Relaxed structures from a DFT study of Ge on Ga's site in free-standing monolayer GaTe

They can include metastable forms and reference structures, such as a clean host or a free molecule. Learned potentials proposed many of the starting structures, and made any amorphous part.

A slab (Ga71GeTe72, charge -2, net moment 1 μB), relaxed in r2SCAN+rVV10:
144
Lattice="24.3866 0 0 -12.1933 21.1194 0 0 0 21" pbc="T T F"
Te -0.005 2.488 7.522
Te -10.124 19.929 7.649
Te 4.081 2.337 7.684
Te 8.15 2.341 7.717
Te -2.051 5.882 7.722
Te 2.049 5.916 7.673
Te 6.112 5.875 7.701
Te 10.18 5.862 7.741
Te -0.006 9.415 7.719
Te 4.076 9.419 7.714
Te 8.138 9.399 7.746
Te -6.088 19.943 7.729
Te -2.023 19.941 7.747
Te 10.209 19.936 7.732
Te 12.22 2.332 7.768
Te 16.283 2.313 7.795
Te 14.242 5.847 7.77
Te 18.302 5.825 7.782
Te -4.082 9.392 7.753
Te 12.199 9.385 7.765
Te 16.257 9.373 7.772
Te -6.119 12.915 7.764
Te -2.046 12.916 7.752
Te 2.036 12.931 7.755
Te 6.1 12.938 7.756
Te 10.163 12.918 7.772
Te 14.208 12.915 7.777
Te -8.163 16.434 7.766
Te -4.077 16.427 7.756
Te 0.007 16.434 7.777
Te 4.088 16.448 7.813
Te 2.053 19.934 7.782
Te 20.35 2.262 7.854
Te 8.168 16.484 7.939
Te 12.126 16.458 7.905
Te 6.14 19.944 7.934
Ga 0.084 0.158 8.877
Ga 2.017 3.534 8.874
Ga 6.1 3.517 8.949
Ga -0.002 7.049 8.948
Ga -1.992 3.511 8.985
Ga 10.174 3.508 8.994
Ga 14.26 3.495 9.035
Ga -4.06 7.038 9.013
Ga 8.136 7.039 8.98
Ga 12.209 7.031 9.012
Ga 16.278 7.016 9.027
Ga 4.074 7.06 8.951
Ga -2.041 10.563 8.996
Ga 2.035 10.574 8.98
Ga 6.1 10.585 8.992
Ga 10.166 10.573 9.016
Ga 14.228 10.564 9.024
Ga 18.282 10.568 9.018
Ga -4.08 14.085 9.013
Ga -0.007 14.083 9.014
Ga 4.069 14.097 9.039
Ga 16.237 14.096 9.033
Ga -6.12 17.606 9.005
Ga -2.041 17.601 9.013
Ga -10.179 17.652 9.046
Ga -8.152 21.104 8.967
Ga -4.065 21.113 8.991
Ga 0.013 21.097 9.024
Ga 18.326 3.468 9.06
Ga 8.134 14.082 9.062
Ga 12.181 14.081 9.071
Ga 2.043 17.602 9.061
Ga 4.062 21.103 9.125
Ga 6.088 17.598 9.183
Ga 10.169 17.746 9.243
Ga 8.248 21.033 9.231
Ge 23.887 0.116 11.27
Ga 2.029 3.51 11.301
Ga 6.092 3.505 11.373
Ga 10.167 3.502 11.42
Ga -1.986 3.578 11.42
Ga -4.062 7.038 11.44
Ga 4.063 7.037 11.376
Ga 8.129 7.029 11.406
Ga 12.208 7.025 11.437
Ga 0.008 7.061 11.375
Ga -2.043 10.557 11.423
Ga 2.032 10.568 11.406
Ga 6.078 10.551 11.418
Ga 10.162 10.563 11.443
Ga 18.282 10.569 11.444
Ga -4.087 14.085 11.439
Ga -0.017 14.076 11.44
Ga -6.137 17.613 11.433
Ga -2.055 17.6 11.44
Ga -8.256 21.079 11.396
Ga -4.106 21.103 11.416
Ga 21.31 0.115 11.52
Ga 18.345 3.433 11.484
Ga 14.268 3.485 11.463
Ga 16.286 7.008 11.455
Ga 14.231 10.557 11.452
Ga 8.086 14.043 11.479
Ga 4.054 14.094 11.467
Ga 12.176 14.079 11.493
Ga 16.232 14.107 11.461
Ga 2.028 17.598 11.492
Ga -10.204 17.681 11.476
Ga 4.094 21.029 11.549
Ga -0.016 21.087 11.45
Ga 6.082 17.675 11.609
Ga 10.09 17.723 11.715
Te 0.048 2.373 12.605
Te 4.046 2.351 12.592
Te 2.035 5.848 12.599
Te 6.089 5.853 12.638
Te 8.116 2.345 12.656
Te 12.191 2.334 12.685
Te 16.273 2.321 12.742
Te 20.442 2.371 12.726
Te 18.316 5.83 12.704
Te -1.995 5.93 12.677
Te 10.157 5.855 12.671
Te 14.233 5.851 12.7
Te -4.072 9.393 12.69
Te 0.008 9.392 12.656
Te 4.051 9.364 12.659
Te 8.117 9.368 12.667
Te 12.193 9.37 12.692
Te 16.264 9.369 12.698
Te -6.114 12.913 12.7
Te -2.053 12.9 12.687
Te 2.012 12.891 12.688
Te 6.054 12.85 12.718
Te 10.144 12.876 12.733
Te 14.225 12.888 12.724
Te -4.096 16.434 12.685
Te -0.037 16.413 12.701
Te 12.205 16.41 12.735
Te -8.159 16.455 12.702
Te -2.078 19.946 12.69
Te -10.28 20.01 12.664
Te -6.161 19.97 12.655
Te 8.074 16.318 12.772
Te 4.023 16.398 12.767
Te 1.964 19.932 12.753
Te 6.112 19.994 12.759
Te 9.746 19.593 13.478

A slab (Ga71GeTe72, charge -2, net moment 1 μB), relaxed in r2SCAN+rVV10:
144
Lattice="24.3866 0 0 -12.1933 21.1194 0 0 0 21" pbc="T T F"
Te -0.008 2.465 7.588
Te -10.06 19.883 7.608
Te 4.076 2.345 7.739
Te 8.152 2.342 7.773
Te 12.219 2.337 7.83
Te -2.049 5.87 7.83
Te 2.053 5.923 7.77
Te 6.113 5.89 7.794
Te 10.179 5.884 7.827
Te -4.074 9.378 7.836
Te 0.002 9.398 7.806
Te 4.079 9.417 7.806
Te 8.143 9.404 7.835
Te 12.195 9.393 7.85
Te -2.028 12.916 7.842
Te -8.139 16.406 7.822
Te -4.047 16.409 7.809
Te 0.022 16.423 7.844
Te -6.043 19.944 7.774
Te -1.993 19.947 7.825
Te 16.277 2.331 7.868
Te 14.237 5.868 7.866
Te 18.295 5.852 7.867
Te 16.259 9.381 7.853
Te -6.1 12.907 7.857
Te 2.048 12.93 7.863
Te 10.165 12.935 7.892
Te 14.21 12.931 7.872
Te 6.116 12.954 7.872
Te 4.104 16.442 7.903
Te 2.075 19.948 7.87
Te 20.326 2.266 7.961
Te 8.186 16.495 8.015
Te 12.133 16.462 7.969
Te 6.186 19.962 8.022
Te 10.29 20.023 7.987
Ga 2.001 3.527 8.951
Ga 6.102 3.515 9.015
Ga 0.005 7.046 9.048
Ga 4.075 7.065 9.049
Ga -8.135 21.091 8.959
Ga 8.151 0.005 9.051
Ga 12.221 -0.001 9.099
Ga 0.334 0.2 9.062
Ga -1.974 3.495 9.057
Ga 10.168 3.516 9.07
Ga 14.241 3.507 9.116
Ga -4.061 7.041 9.108
Ga 12.2 7.049 9.105
Ga 16.271 7.039 9.119
Ga 8.137 7.051 9.075
Ga -6.093 10.556 9.111
Ga -2.032 10.556 9.09
Ga 2.037 10.559 9.082
Ga 6.104 10.581 9.097
Ga 10.166 10.573 9.12
Ga 14.226 10.57 9.118
Ga -8.13 14.09 9.114
Ga -4.061 14.085 9.096
Ga 0.001 14.087 9.107
Ga 4.078 14.096 9.141
Ga -6.092 17.598 9.051
Ga -2.025 17.596 9.084
Ga 2.045 17.6 9.136
Ga -10.148 17.656 9.068
Ga 16.281 0.007 9.168
Ga 18.3 3.506 9.155
Ga 8.142 14.105 9.174
Ga 12.192 14.1 9.167
Ga 6.107 17.603 9.239
Ga 10.192 17.739 9.332
Ga 8.265 21.077 9.328
Ga 1.989 3.455 11.389
Ga 6.096 3.511 11.445
Ga -8.188 21.112 11.392
Ga 8.113 0.004 11.477
Ga -1.995 3.47 11.496
Ga 10.156 3.513 11.506
Ga 14.231 3.507 11.549
Ga 0.006 7.029 11.475
Ga 4.055 7.027 11.475
Ga 8.129 7.04 11.502
Ga 12.194 7.045 11.531
Ga 16.269 7.039 11.546
Ga 20.327 7.025 11.535
Ga -2.033 10.546 11.526
Ga 2.028 10.54 11.515
Ga 6.08 10.539 11.532
Ga -6.093 10.553 11.544
Ga -8.14 14.095 11.541
Ga -4.069 14.086 11.523
Ga -0.012 14.078 11.533
Ga -10.173 17.648 11.508
Ga -6.103 17.605 11.485
Ga -2.044 17.595 11.517
Ge 11.963 20.984 11.506
Ga -0.016 21.117 11.526
Ga 18.293 3.497 11.586
Ga 10.162 10.563 11.553
Ga 14.226 10.567 11.554
Ga 4.057 14.075 11.569
Ga 8.098 14.058 11.596
Ga 12.183 14.1 11.591
Ga 2.019 17.592 11.572
Ga 4.029 21.11 11.59
Ga 6.08 17.588 11.669
Ga 10.092 17.7 11.79
Ga 8.191 21.013 11.783
Te 0.03 2.281 12.741
Te 4.049 2.331 12.658
Te 8.107 2.341 12.746
Te -2.005 5.84 12.743
Te 2.029 5.814 12.687
Te 6.09 5.852 12.725
Te -10.183 20.007 12.731
Te -6.138 19.975 12.696
Te 12.178 2.338 12.79
Te 16.241 2.343 12.847
Te 20.357 2.361 12.828
Te 10.154 5.868 12.767
Te 14.222 5.871 12.788
Te 18.295 5.873 12.814
Te 4.047 9.344 12.778
Te -4.059 9.369 12.801
Te 0.004 9.353 12.772
Te 8.123 9.365 12.789
Te 12.191 9.375 12.81
Te 16.263 9.38 12.81
Te -6.097 12.916 12.785
Te -2.043 12.905 12.783
Te 2.011 12.886 12.785
Te 6.064 12.862 12.828
Te 10.157 12.896 12.836
Te 14.232 12.916 12.822
Te -4.08 16.429 12.776
Te -0.032 16.412 12.805
Te 12.226 16.445 12.835
Te -8.136 16.453 12.768
Te -2.064 19.955 12.759
Te 1.977 19.95 12.825
Te 8.081 16.34 12.914
Te 4.019 16.393 12.869
Te 6.006 19.954 12.896
Te 9.81 19.748 13.412

A slab (Ga71GeTe72, charge +1), relaxed in HSE06:
144
Lattice="24.5458 0 0 -12.2729 21.2573 0 0 0 21" pbc="T T F"
Te -0.001 2.385 8.035
Te 4.111 2.372 7.99
Te 8.193 2.363 8.031
Te 12.274 2.361 8.042
Te 16.353 2.362 8.035
Te 20.434 2.372 7.995
Te -2.05 5.921 8.013
Te 2.049 5.921 8.011
Te 6.144 5.913 8.03
Te 10.231 5.906 8.042
Te 14.316 5.906 8.044
Te 18.402 5.913 8.034
Te 8.183 9.449 8.042
Te 12.273 9.445 8.045
Te 16.363 9.448 8.044
Te -4.093 9.453 8.042
Te 0 9.456 8.034
Te 4.093 9.454 8.04
Te -6.134 12.987 8.044
Te -2.044 12.992 8.044
Te 2.044 12.993 8.044
Te 6.134 12.989 8.044
Te 10.224 12.982 8.038
Te 14.322 12.981 8.038
Te -8.171 16.521 8.018
Te -4.085 16.529 8.038
Te 0.001 16.532 8.045
Te 4.085 16.53 8.04
Te 8.17 16.522 8.02
Te 12.272 16.51 7.998
Te -10.206 20.062 8.035
Te -6.12 20.07 8.014
Te -2.04 20.074 8.042
Te 2.042 20.075 8.044
Te 6.12 20.07 8.018
Te 10.204 20.062 8.035
Ga 12.272 21.255 9.14
Ga 4.13 0.021 9.245
Ga 20.416 0.021 9.25
Ga 2.085 3.566 9.243
Ga 22.461 3.566 9.246
Ga 8.191 0.003 9.285
Ga 12.273 0.003 9.3
Ga 16.355 0.003 9.289
Ga 10.234 3.547 9.295
Ga 14.312 3.547 9.298
Ga 6.153 3.552 9.273
Ga 18.393 3.552 9.278
Ga 0 7.094 9.274
Ga 4.099 7.092 9.283
Ga 8.189 7.089 9.295
Ga 12.273 7.086 9.301
Ga 16.356 7.089 9.298
Ga 20.447 7.092 9.286
Ga -2.047 10.632 9.296
Ga 2.046 10.632 9.295
Ga 6.14 10.627 9.299
Ga 10.228 10.621 9.299
Ga 14.317 10.621 9.3
Ga 18.406 10.627 9.3
Ga -4.089 14.169 9.298
Ga 0 14.172 9.301
Ga 4.089 14.169 9.299
Ga 8.181 14.162 9.291
Ga 12.273 14.153 9.282
Ga 16.365 14.162 9.29
Ga -6.13 17.71 9.278
Ga -2.042 17.713 9.297
Ga 2.043 17.713 9.299
Ga 6.129 17.71 9.282
Ga 10.227 17.67 9.252
Ga 14.318 17.669 9.251
Ge 0 0 11.645
Ga 4.136 0.038 11.691
Ga 8.184 0.006 11.74
Ga 16.361 0.006 11.744
Ga 20.411 0.038 11.696
Ga 10.233 3.547 11.748
Ga 2.1 3.563 11.689
Ga 6.155 3.554 11.728
Ga 18.39 3.554 11.733
Ga 22.447 3.562 11.693
Ga 0 7.089 11.726
Ga 4.097 7.085 11.737
Ga 8.188 7.089 11.748
Ga 20.449 7.085 11.74
Ga -2.046 10.629 11.748
Ga 2.046 10.629 11.747
Ga 8.185 14.166 11.745
Ga 12.273 14.15 11.737
Ga 16.36 14.166 11.744
Ga -6.134 17.713 11.73
Ga -2.045 17.715 11.75
Ga 6.134 17.713 11.734
Ga 10.238 17.659 11.698
Ga 14.308 17.659 11.698
Ga 12.273 0.003 11.753
Ga 14.313 3.547 11.75
Ga 12.273 7.085 11.754
Ga 16.358 7.088 11.751
Ga 6.139 10.626 11.752
Ga 10.228 10.622 11.752
Ga 14.318 10.622 11.753
Ga 18.406 10.627 11.753
Ga -4.091 14.17 11.75
Ga 0 14.171 11.754
Ga 4.091 14.171 11.751
Ga 2.045 17.715 11.752
Te 0.001 2.323 12.889
Te -10.261 20.099 12.892
Te 10.263 20.098 12.894
Te 4.098 2.367 12.981
Te 8.179 2.363 12.995
Te 12.272 2.363 13.008
Te 16.366 2.363 12.999
Te 20.449 2.367 12.985
Te -2.035 5.888 12.985
Te 2.036 5.888 12.983
Te 6.136 5.903 12.994
Te 10.226 5.904 13.007
Te 14.319 5.904 13.009
Te 18.41 5.903 12.998
Te -4.088 9.44 13.001
Te 0 9.437 12.995
Te 4.088 9.44 12.999
Te 8.182 9.446 13.008
Te 12.272 9.447 13.01
Te 16.363 9.447 13.01
Te -6.141 12.995 13.004
Te -2.047 12.989 13.006
Te 2.047 12.988 13.006
Te 6.14 12.994 13.004
Te 10.229 12.991 13.001
Te 14.317 12.991 13.001
Te -4.1 16.538 12.999
Te -0.001 16.535 13.007
Te 4.099 16.538 13.001
Te 12.273 16.527 12.989
Te -8.191 16.551 12.989
Te 8.192 16.551 12.991
Te -6.157 20.077 12.986
Te -2.053 20.078 13.002
Te 2.051 20.078 13.004
Te 6.157 20.077 12.99

A slab (Ga71GeTe72, net moment 1 μB), relaxed in HSE06:
144
Lattice="24.5458 0 0 -12.2729 21.2573 0 0 0 21" pbc="T T F"
Te 0 2.408 7.918
Te -10.187 20.053 7.918
Te 20.452 2.349 7.998
Te 4.098 2.366 7.95
Te 8.19 2.364 7.959
Te 12.279 2.362 7.97
Te 16.368 2.361 7.978
Te -2.05 5.905 7.972
Te 2.051 5.919 7.955
Te 6.142 5.911 7.959
Te 10.233 5.908 7.967
Te 14.322 5.905 7.974
Te 18.41 5.901 7.979
Te -4.094 9.447 7.976
Te 16.364 9.448 7.978
Te -0.002 9.45 7.97
Te 4.094 9.456 7.964
Te 8.185 9.453 7.97
Te 12.275 9.451 7.974
Te -6.138 12.989 7.976
Te -2.047 12.99 7.973
Te 2.046 12.993 7.973
Te 6.138 12.996 7.973
Te 10.229 12.994 7.978
Te 14.315 12.993 7.979
Te -8.184 16.53 7.972
Te -4.09 16.531 7.97
Te 0.002 16.533 7.973
Te 4.096 16.536 7.984
Te 8.188 16.544 7.998
Te 12.261 16.538 7.998
Te -6.121 20.074 7.955
Te -2.037 20.075 7.964
Te 2.051 20.075 7.973
Te 6.149 20.077 7.998
Te 10.238 20.083 8.01
Ga 0.067 0.038 9.18
Ga 8.191 0.002 9.213
Ga 12.277 0 9.221
Ga 16.364 0 9.235
Ga -2.04 3.543 9.218
Ga 6.144 3.547 9.207
Ga 10.232 3.545 9.217
Ga 14.321 3.543 9.227
Ga 18.407 3.543 9.238
Ga 2.048 3.552 9.189
Ga -4.092 7.086 9.23
Ga 0.002 7.086 9.215
Ga 4.097 7.093 9.213
Ga 8.186 7.088 9.217
Ga 12.276 7.087 9.224
Ga 16.365 7.085 9.229
Ga -6.137 10.629 9.231
Ga -2.047 10.628 9.226
Ga 2.047 10.629 9.221
Ga 6.138 10.633 9.221
Ga 10.229 10.631 9.227
Ga 14.318 10.63 9.229
Ga -8.182 14.17 9.23
Ga -4.092 14.17 9.226
Ga -0.001 14.171 9.225
Ga 4.092 14.171 9.229
Ga 8.182 14.172 9.235
Ga 12.272 14.169 9.238
Ga -10.224 17.719 9.218
Ga -6.135 17.716 9.215
Ga -2.044 17.716 9.221
Ga 2.045 17.716 9.229
Ga 6.137 17.715 9.248
Ga -8.172 21.255 9.189
Ga 10.226 17.725 9.265
Ga 8.19 21.251 9.265
Ga 4.101 0.013 11.641
Ga 2.062 3.545 11.641
Ga 8.186 0.002 11.667
Ga 12.267 -0.001 11.674
Ga 6.147 3.549 11.659
Ga 10.23 3.545 11.67
Ga 14.319 3.543 11.679
Ga 18.405 3.542 11.69
Ga 22.498 3.538 11.672
Ga -4.092 7.083 11.683
Ga 0.003 7.081 11.668
Ga 4.095 7.089 11.666
Ga 8.185 7.087 11.67
Ga 12.275 7.087 11.677
Ga 16.364 7.085 11.682
Ga -6.137 10.628 11.683
Ga -2.047 10.626 11.678
Ga 2.045 10.625 11.674
Ga 6.133 10.624 11.674
Ga 10.228 10.629 11.679
Ga 14.318 10.629 11.682
Ga -8.185 14.172 11.683
Ga -4.094 14.171 11.678
Ga -0.004 14.169 11.677
Ga 4.087 14.166 11.682
Ga 8.169 14.158 11.688
Ga 12.27 14.168 11.69
Ga -6.139 17.719 11.668
Ga -2.049 17.716 11.674
Ga 2.038 17.714 11.682
Ga 6.129 17.71 11.701
Ga 10.199 17.703 11.72
Ga 14.313 17.715 11.672
Ga 8.158 21.239 11.72
Ga 4.073 21.253 11.688
Ge 12.212 21.222 11.756
Te 0.024 2.404 12.943
Te 4.098 2.366 12.904
Te 8.184 2.365 12.918
Te 12.27 2.362 12.926
Te 16.358 2.361 12.939
Te 20.458 2.364 12.939
Te -2.038 5.896 12.925
Te 2.051 5.897 12.911
Te 6.14 5.905 12.918
Te 10.227 5.905 12.924
Te 14.317 5.905 12.931
Te 18.408 5.905 12.939
Te -4.09 9.447 12.934
Te 0 9.441 12.924
Te 4.09 9.444 12.926
Te 8.181 9.446 12.926
Te 12.272 9.447 12.931
Te 16.363 9.447 12.934
Te -6.137 12.992 12.934
Te -2.049 12.989 12.93
Te 2.04 12.985 12.929
Te 6.125 12.975 12.936
Te 10.224 12.986 12.938
Te 14.318 12.989 12.939
Te -8.186 16.544 12.925
Te -4.097 16.537 12.924
Te -0.008 16.531 12.93
Te 4.078 16.526 12.938
Te 12.276 16.535 12.939
Te -10.179 20.076 12.943
Te -6.141 20.085 12.911
Te -2.049 20.077 12.926
Te 2.027 20.074 12.936
Te 8.162 16.506 12.955
Te 6.103 20.073 12.955
Te 10.075 19.989 13.082

A slab (Ga71GeTe72, net moment 1 μB), relaxed in HSE06:
144
Lattice="24.5458 0 0 -12.2729 21.2573 0 0 0 21" pbc="T T F"
Te 0 2.388 7.983
Te 4.09 2.361 8.007
Te 8.181 2.363 7.993
Te 12.273 2.363 7.989
Te 16.365 2.363 7.991
Te 20.456 2.361 8.005
Te -2.046 5.904 7.996
Te 2.047 5.904 7.996
Te 6.137 5.903 7.992
Te 10.228 5.905 7.989
Te 14.319 5.905 7.989
Te 18.409 5.904 7.991
Te -4.092 9.448 7.987
Te 0 9.445 7.992
Te 4.092 9.448 7.987
Te 8.183 9.447 7.989
Te 12.273 9.448 7.989
Te 16.363 9.447 7.989
Te -6.137 12.99 7.988
Te -2.046 12.99 7.986
Te 2.046 12.99 7.986
Te 6.137 12.989 7.987
Te 10.229 12.991 7.992
Te 14.317 12.991 7.992
Te -8.183 16.533 7.997
Te -4.093 16.535 7.992
Te 0 16.534 7.986
Te 4.093 16.535 7.991
Te 8.184 16.533 7.995
Te 12.273 16.534 8.006
Te -10.204 20.063 7.983
Te -6.137 20.078 7.997
Te -2.045 20.077 7.988
Te 2.045 20.077 7.987
Te 6.137 20.078 7.995
Te 10.205 20.063 7.982
Ga 0 0 9.215
Ga 8.185 0.001 9.246
Ga 12.273 0 9.24
Ga 16.361 0.001 9.245
Ga 10.228 3.544 9.242
Ga 14.318 3.544 9.241
Ga 18.405 3.545 9.249
Ga -4.093 7.088 9.245
Ga 0 7.085 9.246
Ga 4.093 7.088 9.246
Ga 8.183 7.086 9.242
Ga 12.273 7.086 9.241
Ga 16.363 7.086 9.242
Ga -6.136 10.629 9.24
Ga -2.047 10.629 9.24
Ga 2.048 10.629 9.239
Ga 6.137 10.629 9.24
Ga 10.228 10.628 9.242
Ga 14.318 10.628 9.242
Ga -8.181 14.169 9.246
Ga -4.092 14.17 9.24
Ga 0 14.172 9.237
Ga 4.092 14.17 9.239
Ga 8.181 14.169 9.245
Ga 12.273 14.167 9.25
Ga -6.137 17.715 9.247
Ga -2.044 17.716 9.24
Ga 2.045 17.716 9.239
Ga 6.138 17.715 9.245
Ga -2.044 3.546 9.251
Ga 2.044 3.546 9.251
Ga 6.141 3.545 9.25
Ga -10.224 17.713 9.252
Ga 10.224 17.713 9.251
Ga -8.179 21.254 9.252
Ga 8.179 21.254 9.25
Ga 4.104 0 11.706
Ga 8.189 -0.001 11.7
Ga 12.273 0 11.693
Ga 16.357 -0.001 11.698
Ga 20.442 0 11.704
Ga 6.143 3.546 11.703
Ga 10.228 3.544 11.695
Ga 14.318 3.544 11.694
Ga 18.403 3.546 11.701
Ga -2.052 3.554 11.704
Ga 2.053 3.554 11.705
Ga -4.093 7.093 11.699
Ga 0 7.085 11.699
Ga 4.094 7.093 11.699
Ga 8.183 7.086 11.695
Ga 12.273 7.086 11.694
Ga 16.363 7.086 11.694
Ga -6.136 10.629 11.693
Ga -2.047 10.63 11.692
Ga 2.048 10.63 11.692
Ga 6.137 10.629 11.692
Ga 10.228 10.628 11.694
Ga 14.318 10.627 11.694
Ga -8.177 14.166 11.7
Ga -4.091 14.169 11.693
Ga 0 14.172 11.689
Ga 4.091 14.169 11.691
Ga 8.178 14.166 11.699
Ga 12.273 14.165 11.702
Ga -10.221 17.703 11.705
Ga -6.136 17.715 11.7
Ga -2.044 17.716 11.693
Ga 2.044 17.716 11.692
Ga 6.137 17.714 11.698
Ga 10.222 17.703 11.704
Ge 0 0.001 11.801
Te 12.273 2.362 12.945
Te 10.228 5.905 12.947
Te 14.318 5.905 12.946
Te 0 9.45 12.944
Te 8.182 9.448 12.945
Te 12.273 9.447 12.946
Te 16.364 9.448 12.945
Te -4.093 9.454 12.949
Te 4.093 9.454 12.949
Te -6.132 12.986 12.949
Te -2.044 12.991 12.944
Te 2.045 12.991 12.943
Te 6.132 12.986 12.948
Te -4.089 16.532 12.945
Te 0 16.532 12.944
Te 4.089 16.532 12.944
Te -2.039 20.075 12.949
Te 2.04 20.075 12.948
Te 4.095 2.364 12.955
Te 8.187 2.363 12.952
Te 16.36 2.363 12.95
Te 20.451 2.364 12.954
Te 0 2.457 13.018
Te -2.05 5.912 12.954
Te 2.05 5.912 12.954
Te 6.14 5.908 12.952
Te 18.406 5.908 12.951
Te 10.226 12.986 12.951
Te 14.32 12.986 12.952
Te -8.178 16.526 12.955
Te 8.178 16.526 12.953
Te 12.273 16.529 12.955
Te -10.146 20.029 13.018
Te 10.146 20.029 13.017
Te -6.128 20.076 12.955
Te 6.128 20.076 12.953

A slab (Ga71GeTe72, net moment 1 μB), relaxed in HSE06:
144
Lattice="24.5458 0 0 -12.2729 21.2573 0 0 0 21" pbc="T T F"
Te 0 2.397 7.969
Te 4.094 2.36 8.01
Te 8.184 2.363 8.003
Te 12.273 2.362 8.005
Te 16.362 2.363 8.004
Te 20.452 2.36 8.01
Te -2.049 5.908 8.002
Te 2.049 5.908 8.002
Te 6.139 5.905 8.004
Te 10.228 5.905 8.005
Te 14.318 5.905 8.005
Te 18.407 5.905 8.004
Te -4.092 9.449 8.004
Te 0 9.448 8.007
Te 4.092 9.449 8.004
Te 8.182 9.448 8.006
Te 12.273 9.448 8.005
Te 16.364 9.448 8.006
Te -6.136 12.989 8.005
Te -2.046 12.99 8.007
Te 2.046 12.99 8.006
Te 6.136 12.989 8.005
Te 10.229 12.99 8.006
Te 14.317 12.99 8.006
Te -8.182 16.533 8.009
Te -4.091 16.533 8.009
Te 0 16.532 8.006
Te 4.091 16.533 8.009
Te 8.182 16.533 8.009
Te 12.273 16.535 8.019
Te -10.208 20.065 7.989
Te -6.133 20.075 8.006
Te -2.043 20.075 8.003
Te 2.043 20.075 8.003
Te 6.133 20.076 8.006
Te 10.208 20.065 7.99
Ga 0.001 0.017 9.216
Ga -2.044 3.546 9.247
Ga 2.044 3.546 9.247
Ga 8.187 0 9.258
Ga 12.273 -0.001 9.257
Ga 16.359 0 9.258
Ga 6.142 3.545 9.258
Ga 10.228 3.543 9.257
Ga 14.318 3.543 9.257
Ga 18.404 3.545 9.258
Ga -4.094 7.088 9.258
Ga 0 7.085 9.255
Ga 4.094 7.088 9.257
Ga 8.183 7.086 9.257
Ga 12.273 7.086 9.258
Ga 16.363 7.085 9.257
Ga -6.137 10.629 9.258
Ga -2.047 10.628 9.258
Ga 2.047 10.628 9.258
Ga 6.137 10.629 9.258
Ga 10.228 10.629 9.258
Ga 14.318 10.628 9.258
Ga -8.181 14.169 9.26
Ga -4.092 14.169 9.259
Ga 0 14.17 9.259
Ga 4.092 14.169 9.259
Ga 8.181 14.169 9.26
Ga 12.273 14.167 9.262
Ga -10.223 17.717 9.261
Ga -6.136 17.714 9.26
Ga -2.044 17.715 9.258
Ga 2.045 17.715 9.258
Ga 6.136 17.714 9.26
Ga 10.223 17.717 9.262
Ga -8.179 21.252 9.255
Ga 8.179 21.252 9.255
Ga 4.109 -0.001 11.708
Ga 8.192 -0.002 11.711
Ga 12.273 -0.001 11.709
Ga 20.436 -0.001 11.708
Ga 2.054 3.546 11.7
Ga 6.144 3.545 11.711
Ga 10.229 3.543 11.71
Ga 14.317 3.543 11.71
Ga 18.402 3.545 11.711
Ga 22.492 3.546 11.7
Ga -4.093 7.088 11.711
Ga 0 7.082 11.707
Ga 4.094 7.088 11.711
Ga 8.183 7.086 11.71
Ga 12.273 7.086 11.71
Ga 16.363 7.086 11.71
Ga -6.135 10.627 11.711
Ga -2.047 10.626 11.711
Ga 2.047 10.626 11.711
Ga 6.135 10.626 11.711
Ga 10.228 10.628 11.711
Ga 14.318 10.628 11.711
Ga -8.177 14.164 11.714
Ga -4.091 14.168 11.712
Ga 0 14.17 11.711
Ga 4.091 14.168 11.712
Ga 8.177 14.164 11.713
Ga 12.273 14.166 11.715
Ga -10.218 17.704 11.715
Ga -6.135 17.714 11.713
Ga -2.044 17.715 11.711
Ga 2.044 17.715 11.711
Ga 6.135 17.714 11.713
Ga 10.218 17.704 11.715
Ga 4.081 21.255 11.711
Ge 12.272 21.234 11.803
Te 0 2.427 12.998
Te 4.094 2.363 12.957
Te 8.186 2.362 12.963
Te 12.273 2.361 12.961
Te 16.36 2.362 12.964
Te 20.452 2.362 12.957
Te -2.047 5.901 12.959
Te 2.047 5.901 12.959
Te 6.14 5.905 12.964
Te 10.228 5.905 12.962
Te 14.318 5.904 12.962
Te 18.406 5.905 12.964
Te -4.092 9.448 12.965
Te 0 9.443 12.961
Te 4.092 9.448 12.965
Te 8.182 9.447 12.962
Te 12.273 9.447 12.962
Te 16.364 9.447 12.962
Te -6.133 12.984 12.966
Te -2.045 12.988 12.963
Te 2.045 12.988 12.963
Te 6.133 12.984 12.966
Te 10.227 12.987 12.966
Te 14.319 12.987 12.966
Te -8.177 16.526 12.966
Te -4.09 16.532 12.962
Te 0 16.531 12.963
Te 4.09 16.532 12.962
Te 8.177 16.525 12.966
Te 12.273 16.533 12.962
Te -10.132 20.029 13.03
Te 10.131 20.028 13.031
Te -6.126 20.078 12.964
Te -2.039 20.075 12.966
Te 2.039 20.075 12.966
Te 6.126 20.078 12.964
